Relaxed crystal structures

RbBa2Bi2O7 (I4mm), relaxed in r2SCAN:
{"group": "I4mm", "cell": {"a": 4.308, "c": 22.204}, "sites": [["Rb", "2a", 0, 0, 0], ["Ba", "2a", 0, 0, 0.183], ["Ba", "2a", 0, 0, 0.3767], ["Bi", "2a", 0, 0, 0.5849], ["Bi", "2a", 0, 0, 0.7842], ["O", "2a", 0, 0, 0.4914], ["O", "2a", 0, 0, 0.6894], ["O", "2a", 0, 0, 0.8775], ["O", "4b", 0, 0.5, 0.0985], ["O", "4b", 0, 0.5, 0.2846]]}

RbBa2Bi2O7 (I4/mmm), relaxed in r2SCAN:
{"group": "I4/mmm", "cell": {"a": 4.326, "c": 21.922}, "sites": [["Rb", "2b", 0, 0, 0.5], ["Ba", "4e", 0, 0, 0.3144], ["Bi", "4e", 0, 0, 0.0977], ["O", "2a", 0, 0, 0], ["O", "4e", 0, 0, 0.1954], ["O", "8g", 0, 0.5, 0.1037]]}

Ba4PbBi3O12 (P-1), relaxed in r2SCAN:
{"group": "P-1", "cell": {"a": 6.175, "b": 6.137, "c": 8.646, "alpha": 90.02, "beta": 90.05, "gamma": 90.1}, "sites": [["Ba", "2i", 0.5033, 0.9977, 0.2532], ["Ba", "2i", 0.9939, 0.4961, 0.2537], ["Pb", "1b", 0, 0, 0.5], ["Bi", "1a", 0, 0, 0], ["Bi", "1e", 0.5, 0.5, 0], ["Bi", "1h", 0.5, 0.5, 0.5], ["O", "2i", 0.0631, 0.0075, 0.2537], ["O", "2i", 0.4375, 0.4968, 0.2464], ["O", "2i", 0.2522, 0.261, 0.9631], ["O", "2i", 0.2625, 0.7497, 0.9678], ["O", "2i", 0.2534, 0.7521, 0.5313], ["O", "2i", 0.248, 0.2533, 0.5358]]}
